Relaxed structures: amorphous As27Sb20Si8Se45

A learned potential made each cell by melting and quenching, and DFT then relaxed it at 0 K.

A cell of the glass, with its volume free (As26Sb20Se44Si8), relaxed in r2SCAN+rVV10:
98
Lattice="14.353 0 0 0 14.353 0 0 0 14.353" pbc="T T T"
Sb 5.547 8.312 0.057
Sb 3.78 10.657 0.195
Se 9.846 3.987 0.449
Se 12.255 7.182 0.41
As 8.11 13.067 0.368
As 7.719 10.619 0.482
As 2.684 4.739 0.588
Se 1.69 8.884 0.751
As 10.036 9.897 0.917
As 12.241 0.828 1.145
Si 7.921 4.747 1.338
As 5.354 0.725 1.359
Se 13.099 11.275 1.4
Sb 11.034 12.842 1.489
As 0.656 12.728 1.656
As 1.742 1.802 1.908
Se 1.048 5.638 2.059
As 3.214 14.166 2.215
Se 8.194 6.706 2.526
Se 4.499 7.176 2.544
Si 2.297 7.527 2.499
Se 4.482 11.254 2.632
As 14.093 0.45 2.714
Sb 10.494 2.181 2.792
Se 6.873 3.385 2.813
Sb 6.949 10.33 3.077
Se 10.138 9.493 3.308
Se 12.287 3.918 3.592
Se 7.779 12.599 4.007
Sb 1.434 11.961 4.178
Sb 10.337 11.972 4.211
Sb 6.847 5.472 4.43
Se 1.428 8.459 4.405
As 2.793 14.269 4.683
Se 3.35 3.793 4.875
Se 13.514 12.75 5.111
Se 10.941 0.983 5.198
Si 12.372 2.696 5.502
Sb 14.254 6.67 5.608
Se 4.452 12.825 5.68
Se 6.413 1.808 5.79
Se 8.845 4.59 5.841
Sb 3.659 6.153 6.002
Se 0.184 2.232 6.133
Sb 9.757 6.977 6.202
Se 7.466 8.234 6.237
Si 4.613 2.985 6.595
Se 12.947 8.599 6.789
Si 5.405 0.115 6.929
Se 11.776 3.871 7.446
As 13.187 12.014 7.355
Se 1.521 6.256 7.548
Se 5.125 4.874 7.767
Sb 0.543 10.021 7.817
Se 3.745 1.352 7.976
Se 7.064 13.505 8.134
Si 13.511 2.545 8.16
As 6.088 11.281 8.155
As 10.017 10.416 8.396
Se 4.489 8.499 8.471
As 0.15 13.72 8.54
Se 9.87 6.533 8.774
Se 12.523 0.649 8.929
Sb 7.048 7.783 8.851
As 7.859 10.269 9.627
Se 10.783 12.267 9.71
Se 0.407 3.394 9.872
Sb 13.485 5.665 9.888
Sb 11.257 8.494 9.853
Se 4.571 11.668 10.069
Sb 6.223 3.049 10.243
Se 13.984 10.278 10.293
Si 4.416 9.425 10.566
As 0.502 12.536 10.763
As 6.806 0.635 11.222
Se 4.023 5.704 11.161
As 3.925 3.365 11.412
Se 11.4 5.166 11.487
Se 2.481 9.042 11.664
Se 6.19 8.735 11.791
Se 9.621 8.975 11.872
Se 0.2 6.634 12.081
As 4.677 0.017 12.216
Sb 8.128 4.218 12.173
Sb 11.396 11.626 12.231
Se 13.223 13.547 12.195
As 9.018 12.994 12.37
Se 10.044 0.81 12.563
As 7.887 1.747 13.173
As 1.252 3.649 13.188
Si 12.839 5.622 13.207
Sb 3.175 7.01 13.328
As 4.228 1.954 13.718
As 1.819 1.322 13.844
Se 6.431 5.054 13.954
Sb 9.807 7.465 14.053
Se 13.441 3.657 14.218
As 5.612 13.14 14.193

A cell of the glass, with its volume free (As28Sb20Se46Si8), relaxed in r2SCAN+rVV10:
102
Lattice="14.5143 0 0 0 14.5143 0 0 0 14.5143" pbc="T T T"
Se 9.841 11.414 0.05
Sb 1.682 3.105 0.137
As 5.275 8.804 0.146
Se 14.11 11.822 0.089
As 5.999 4.989 0.416
As 4.122 6.624 0.406
Sb 12.818 14.04 0.465
Sb 10.953 7.469 0.744
As 6.077 12.354 0.823
Se 9.646 5.227 1.18
Si 8.506 9.946 1.218
Se 6.783 0.023 1.42
As 0.236 1.132 1.453
As 7.616 6.499 1.538
As 3.737 12.542 1.654
Se 13.029 2.744 2.03
Se 2.65 3.956 2.195
Sb 4.192 0.654 2.295
Se 13.005 6.865 2.272
As 4.855 7.855 2.397
Se 10.032 9.007 2.633
Se 7.027 11.011 2.592
As 2.929 9.376 2.697
Sb 13.784 9.255 2.954
Se 9.916 1.223 3.153
As 1.432 0.636 3.51
Se 6.656 2.795 3.524
As 1.318 12.668 3.478
Se 12.094 12.827 3.87
As 3.724 12.656 4.129
As 1.354 8.148 4.185
As 13.312 2.531 4.418
As 11.541 4.34 4.411
Si 8.047 1.342 4.46
As 7.939 5.164 4.685
As 3.871 10.291 4.776
Se 4.448 5.583 4.979
Sb 11.512 0.59 5.092
Se 7.051 13.916 5.147
Se 7.917 7.615 5.344
Se 12.601 9.392 5.279
Se 8.722 10.757 5.571
Si 13.024 11.606 5.594
As 0.815 12.123 5.84
Se 12.565 5.955 5.878
Sb 2.246 4.75 6.014
As 1.753 9.844 6.017
Se 2.962 2.233 6.11
As 9.741 4.202 6.139
Sb 6.158 4.063 6.312
Se 8.66 2.088 6.575
Sb 9.108 13.137 6.56
Sb 6.016 9.597 6.894
Sb 9.607 8.694 6.964
Se 14.138 0.979 7.192
Se 4.226 7.723 7.577
Se 11.982 11.938 7.62
Si 1.718 1.64 7.904
As 12.34 4.922 8.094
As 10.114 6.015 8.517
Se 4.464 11.154 8.457
Se 2.799 14.269 8.619
Se 7.637 12.901 8.687
Sb 2.932 5.153 8.833
Se 11.162 1.015 8.881
As 6.774 5.333 8.887
Se 7.747 8.902 8.918
Sb 14.116 12.495 9.043
Se 13.753 6.603 9.089
Si 3.694 9.187 9.233
Sb 5.112 3.338 9.411
As 13.442 0.606 9.518
Se 1.282 3.201 9.502
As 8.854 4.113 9.462
Se 1.488 9.16 9.837
Sb 9.012 11.116 9.979
Se 10.463 7.471 10.478
Sb 9.17 0.909 10.606
Si 12.478 6.521 10.997
Se 13.066 11.361 11.137
Sb 2.807 0.32 11.159
Se 4.631 8.487 11.219
Se 5.369 14.371 11.467
Se 12.146 4.367 11.59
Si 2.432 8.2 11.696
Se 2.035 12.389 11.727
Se 7.242 10.969 11.842
Se 10.179 13.293 11.772
Se 1.833 6.007 11.893
As 4.536 3.846 12.011
Sb 9.506 4.734 12.049
Se 6.415 5.289 12.545
Si 14.399 12.616 12.486
Se 13.68 0.291 12.605
Se 13.145 8.015 12.571
Se 9.523 2.215 12.823
Sb 5.745 1.753 13.216
As 8.275 12.686 13.214
Se 1.854 9.139 13.716
Sb 0.542 6.881 13.969
Se 3.36 1.027 14.27
As 7.653 8.223 14.252

A cell of the glass, with its volume free (As26Sb20Se44Si8), relaxed in r2SCAN+rVV10:
98
Lattice="14.3067 0 0 0 14.3067 0 0 0 14.3067" pbc="T T T"
Se 14.258 2.555 0.276
Si 10.377 8.261 0.257
As 4.965 9.318 0.332
As 3.488 12.405 0.285
Si 10.457 13.73 0.335
Se 10.261 5.995 0.483
As 8.046 1.441 0.899
Se 6.511 5.839 0.967
Se 12.507 13.467 1.222
As 5.267 13.599 1.516
Se 3.504 3.916 1.604
As 6.918 10.188 1.691
Sb 13.006 9.323 1.808
As 3.207 10.447 1.772
Si 1.527 2.773 1.909
Se 8.867 13.743 2.031
Se 10.431 9.428 2.199
Se 1.916 0.596 2.346
As 9.107 3.276 2.253
Se 13.512 6.787 2.436
Se 11.351 2.526 2.658
As 5.18 11.536 2.918
Se 0.784 11.856 3.364
Se 0.645 3.852 3.694
Se 9.429 6.251 4.147
Se 2.193 8.309 4.125
Se 11.155 12.246 4.133
Sb 3.131 4.528 4.155
Se 7.962 2.775 4.298
Si 0.079 7.396 4.438
Se 5.864 7.487 4.707
As 13.72 0.949 4.924
Si 1.093 10.191 4.873
Sb 11.037 1.338 4.976
Se 8.139 10.447 4.977
As 5.567 12.699 5.109
Se 3.879 2.279 5.152
Se 13.315 9.233 5.253
Sb 13.352 12.67 5.306
Si 9.155 4.387 5.464
Sb 2.952 13.272 5.621
As 11.414 3.812 5.998
Se 0.027 5.764 6.016
Sb 8.103 7.38 6.09
Sb 10.203 11.027 6.493
Sb 4.648 8.764 6.583
As 6.39 10.938 6.599
Se 2.062 11.048 6.741
Se 7.767 4.941 7.17
As 14.13 1.594 7.293
Se 9.871 13.454 7.434
As 6.019 0.313 7.522
Sb 2.501 2.429 7.457
As 11.154 7.245 7.82
As 3.603 0.03 8.038
As 13.613 6.897 8.027
As 14.2 13.66 8.374
As 11.451 3.563 8.473
As 12.666 10.53 8.499
Se 5.927 7.642 8.554
Se 8.954 9.961 8.845
As 13.599 4.701 9.127
Sb 6.882 12.551 9.114
Se 4.479 11.434 9.161
Sb 11.662 12.961 9.309
As 10.237 5.54 9.367
Se 2.532 8.203 9.373
Sb 7.098 1.9 9.508
As 10.995 9.024 9.579
Se 5.041 3.271 10.222
Sb 4.756 9.116 10.381
Se 1.515 2.149 10.488
Se 14.003 10.849 10.514
Si 0.506 0.095 10.552
As 12.218 5.816 10.867
Sb 3.853 0.854 10.968
Sb 0.526 8.388 10.99
Se 6.846 14.287 11.259
Se 2.034 12.95 11.411
Se 13.019 0.275 11.986
Se 7.874 5.109 11.995
Se 4.242 6.303 12.056
Se 12.106 3.815 12.195
Se 1.099 5.323 12.505
As 4.806 11.156 12.944
Se 1.772 9.213 13.132
Se 10.345 12.064 13.061
Sb 5.655 4.408 13.152
Sb 12.97 12.236 13.217
Se 8.436 8.615 13.375
Se 3.867 1.341 13.572
Se 9.878 1.399 13.632
Se 12.396 8.73 13.609
As 13.513 4.78 13.902
Si 8.203 6.34 13.88
Sb 1.655 0.027 13.99
Sb 2.59 6.846 14.003
Sb 7.022 12.253 14.212

A cell of the glass, with its volume free (As28Sb20Se46Si8), relaxed in r2SCAN+rVV10:
102
Lattice="14.3149 0 0 0 14.3149 0 0 0 14.3149" pbc="T T T"
Se 13.056 9.843 0.469
Se 3.446 4.668 0.657
Si 10.797 9.402 0.705
As 1.613 14.133 0.999
Se 9.728 11.369 1.092
Se 9.079 5.029 1.163
As 3.929 13.239 1.235
Sb 11.393 3.855 1.359
Si 8.29 2.915 1.492
As 4.497 1.289 1.737
Se 10.165 1.638 1.739
Se 3.357 8.133 1.92
Se 6.544 9.874 1.921
Sb 1.186 3.806 2.209
Si 3.864 5.856 2.463
Se 12.79 13.649 2.532
Se 10.354 8.187 2.583
As 0.606 12.543 2.594
As 2.304 1.409 2.784
Se 13.805 6.971 2.872
Sb 1.042 8.999 3.131
Se 6.947 3.162 3.301
Se 5.957 6.359 3.252
Si 5.284 8.565 3.264
Sb 8.794 10.135 3.302
Se 3.893 12.318 3.486
As 6.024 0.91 3.679
As 11.973 4.24 4.111
Se 2.58 4.942 4.104
Se 13.763 2.717 4.244
Sb 11.829 12.076 4.353
Se 9.758 13.631 4.57
Sb 2.007 13.687 4.637
Se 10.087 3.189 5.206
Se 4.888 9.437 5.271
Se 4.587 1.667 5.372
Sb 13.579 6.188 5.432
Se 8.134 8.049 5.557
As 1.261 8.522 5.727
Sb 3.574 7.133 6.142
Se 12.007 8.014 6.331
Se 13.171 13.148 6.33
Se 1.708 10.82 6.362
Se 6.849 12.588 6.364
As 11.333 1.605 6.525
Sb 9.901 6.549 6.719
Si 9.033 13.118 6.715
Sb 6.995 2.809 7.047
Se 5.377 4.792 7.292
As 13.768 11.021 7.302
As 10.185 11.171 7.537
Sb 4.586 13.771 7.591
Se 1.708 5.336 7.654
Sb 7.924 9.627 7.792
Se 9.526 0.719 7.937
Se 0.862 1.076 7.897
Se 12.151 3.35 8.092
Se 4.05 8.048 8.526
As 5.906 1.28 9.012
Se 8.491 4.004 8.953
Se 9.435 7.815 8.972
Si 2.157 6.908 9.141
Se 0.403 8.391 9.107
Si 13.636 2.085 9.231
As 3.838 2.643 9.228
Sb 6.884 6.003 9.258
Sb 5.086 11.548 9.438
As 2.586 0.513 9.537
As 0.002 11.913 9.599
As 1.803 10.222 9.779
As 10.524 12.025 9.92
As 7.336 12.758 10.111
Se 12.562 0.419 10.423
Se 12.047 6.21 10.412
As 8.56 10.624 10.443
Se 0.619 3.395 10.627
As 12.443 10.608 10.652
As 4.622 5.618 11.24
Se 2.32 6.412 11.38
As 4.786 3.098 11.491
As 5.741 8.954 11.679
Sb 1.14 1.022 11.887
Se 7.664 5.701 11.947
As 4.298 12.349 11.91
Sb 8.193 1.246 12.049
Se 10.167 3.011 11.971
Sb 12.783 4.435 12.11
Sb 12.767 7.957 12.264
Si 11.554 1.243 12.392
Sb 1.703 9.571 12.383
As 6.681 12.638 12.53
As 7.615 10.286 12.738
Se 10.045 13.912 12.914
Se 3.244 2.008 13.016
As 5.875 6.764 13.045
Se 1.056 12.079 12.996
Se 10.275 8.217 13.126
Sb 12.792 11.883 13.101
As 4.2 10.22 13.16
Se 13.198 1.614 13.882
Se 13.759 6.039 13.864
Se 6.929 2.029 14.212

A cell of the glass, with its volume free (As26Sb20Se44Si8), relaxed in r2SCAN+rVV10:
98
Lattice="14.2115 0 0 0 14.2115 0 0 0 14.2115" pbc="T T T"
Sb 9.869 3.903 0.101
Sb 5.868 10.498 0.161
As 4.206 2.12 0.281
As 4.793 8.026 0.322
Sb 13.382 13.069 0.284
Se 8.655 8.713 0.433
Si 9.871 10.642 0.361
Se 1.326 9.69 0.719
As 6.118 3.629 0.874
Sb 9.023 13.81 0.869
As 2.706 5.519 1.172
Sb 10.952 7.694 1.203
Se 1.011 3.815 1.432
Se 6.48 13.581 1.538
Si 3.12 8.841 1.845
Sb 1.356 12.069 1.828
Sb 12.383 2.305 1.996
Se 9.832 11.819 2.338
Se 3.647 1.553 2.545
Se 0.112 0.664 2.731
Se 2.525 7.011 3.123
Se 13.423 11.182 3.141
Sb 6.762 2.524 3.248
Se 4.032 10.303 3.282
Se 8.516 4.522 3.438
Se 11.917 5.169 3.374
Se 10.601 1.261 3.555
Se 7.079 7.985 3.576
Se 10.815 8.699 3.632
Sb 4.32 3.781 4.015
As 6.961 11.734 4.306
Sb 13.295 13.304 4.627
Sb 0.184 5.015 4.837
Si 7.764 6.158 4.809
Si 11.365 6.836 4.812
Se 5.232 13.337 4.876
Sb 5.016 8.169 5.133
Se 1.562 12.853 5.42
Sb 10.987 3.075 5.482
Sb 1.053 10.261 5.494
As 8.507 13.265 5.55
Se 13.527 2.84 6.036
Se 3.913 2.347 6.136
Se 5.98 5.762 6.123
Se 13.234 6.999 6.125
Se 9.597 6.39 6.251
As 6.59 10.28 6.267
Se 12.875 10.637 6.54
Se 2.265 5.788 6.63
As 8.964 9.729 6.688
As 6.519 14.006 6.812
Se 10.612 1.041 7.245
As 9.622 11.975 7.354
Si 3.052 3.936 7.563
As 2.056 10.776 8.001
As 5.904 11.912 8.023
Se 7.655 3.324 8.171
Sb 0.032 13.809 8.27
As 13.907 11.139 8.694
Si 9.643 2.363 8.793
Se 1.563 2.7 8.784
Se 4.669 8.454 8.877
As 8.292 9.402 9.111
As 2.254 8.585 9.171
Se 11.212 3.939 9.323
Se 4.466 4.607 9.275
As 7.993 11.868 9.297
Sb 11.505 7.495 9.456
Se 5.191 0.834 9.879
Se 12.721 0.681 10.131
Si 6.977 2.228 10.067
Sb 0.56 5.796 10.247
Se 1.858 13.614 10.167
As 9.736 5.565 10.346
Se 10.341 9.615 10.365
Se 8.885 1.035 10.522
Sb 3.402 2.641 10.653
As 5.718 7.979 11.01
As 4.183 11.534 11.106
Se 13.301 7.658 11.349
Sb 2.075 9.908 11.497
Si 0.012 13.89 11.49
Se 6.64 3.793 11.747
As 6.24 10.29 11.684
Se 14.189 3.766 11.888
As 2.494 5.746 12.118
Se 13.374 11.89 12.132
As 3.667 7.935 12.342
Se 10.575 5.693 12.591
Se 9.215 12.179 13.032
Se 0.648 0.743 13.385
As 7.677 2.522 13.523
As 5.565 0.139 13.676
Sb 3.721 12.377 13.651
Se 11.379 1.814 13.793
As 1.088 6.697 13.877
As 13.669 4.805 14.005
Se 11.956 9.779 14.202

A cell of the glass, with its volume free (As28Sb20Se46Si8), relaxed in r2SCAN+rVV10:
102
Lattice="14.3589 0 0 0 14.3589 0 0 0 14.3589" pbc="T T T"
Se 7.673 3.961 0.026
Se 13.3 0.775 0.092
Se 6.89 11.72 0.152
Sb 14.163 12.61 0.237
Sb 3.892 10.715 0.368
Si 7.453 13.977 0.39
Se 0.131 5.933 0.471
As 3.414 3.847 0.609
Se 8.974 7.314 0.676
Se 1.428 9.939 0.897
Si 9.051 11.387 0.944
Se 9.494 13.593 1.374
Se 5.987 0.807 1.584
Se 5.272 8.772 1.642
As 3.312 7.451 1.715
Se 11.095 4.284 1.78
Se 12.419 8.232 1.856
Se 12.389 11.675 1.879
As 4.685 5.397 2.093
Sb 8.664 5.166 2.152
Si 13.631 1.18 2.306
Si 10.161 8.354 2.295
Se 3.41 12.329 2.343
As 2.472 2.634 2.581
Se 0.164 3.253 2.711
Se 9.225 10.337 2.966
Sb 12.276 6.053 3.313
Se 11.626 1.014 3.358
Sb 5.713 12.692 3.441
Se 0.589 14.036 3.474
As 3.389 4.472 4.085
As 1.513 6.108 4.112
Sb 12.603 13.034 4.082
Se 10.088 7.155 4.243
Se 7.062 2.994 4.267
Se 1.331 9.684 4.26
As 3.047 7.982 4.566
Sb 8.381 0.819 5.029
Se 4.459 0.035 5.125
Se 6.048 6.397 5.093
Se 5.547 10.64 5.132
Si 6.925 4.473 5.997
Se 9.26 12.19 6.001
Sb 1.187 2.008 6.255
Se 12.932 2.147 6.305
As 0.512 5.626 6.35
Si 0.721 9.161 6.397
Sb 2.377 12.238 6.421
Se 13.447 7.578 6.532
As 6.349 14.271 6.545
Sb 7.812 7.651 6.651
Se 8.899 5.228 6.875
As 2.866 8.343 7.07
Sb 6.856 11.653 7.17
As 9.3 1.829 7.323
Se 0.101 11.1 7.374
Se 5.565 3.703 7.672
Se 1.359 14.264 7.73
Se 2.324 6.185 7.819
Sb 10.177 13.654 8.005
Si 13.256 2.876 8.425
Se 3.937 11.746 8.481
Sb 6.906 1.627 8.647
Se 1.15 3.18 8.627
As 6.049 7.494 8.646
Se 11.971 4.71 8.864
Se 10.213 8.008 9.425
Se 8.167 13.244 9.535
Sb 3.933 14.192 9.64
As 7.418 5.787 9.838
As 10.938 10.282 9.858
Se 12.467 1.427 10.015
As 0.004 8.939 10.086
As 7.033 9.239 10.141
Si 11.544 3.423 10.697
As 1.621 13.706 10.883
Se 9.298 3.331 11.041
Se 14.303 6.622 10.953
As 3.478 8.153 11.036
Se 3.556 2.644 11.137
As 8.563 7.607 11.202
Se 5.611 5.196 11.314
As 1.823 9.949 11.432
Sb 9.215 11.411 11.615
As 12.592 9.72 11.678
Se 11.136 13.202 11.748
Se 5.075 13.081 11.762
As 1.512 1.629 11.958
As 5.442 9.217 12.04
As 13.249 12.109 12.002
Se 12.639 3.91 12.626
Se 7.829 0.521 12.683
As 2.939 12.97 12.892
Sb 12.666 6.547 13.024
Sb 1.74 4.889 13.069
Sb 5.961 6.858 13.299
As 3.146 7.146 13.331
As 0.873 8.646 13.333
Sb 4.877 2.024 13.492
Sb 9.505 2.385 13.504
Se 10.242 10.18 13.833
As 2.583 0.766 14.075
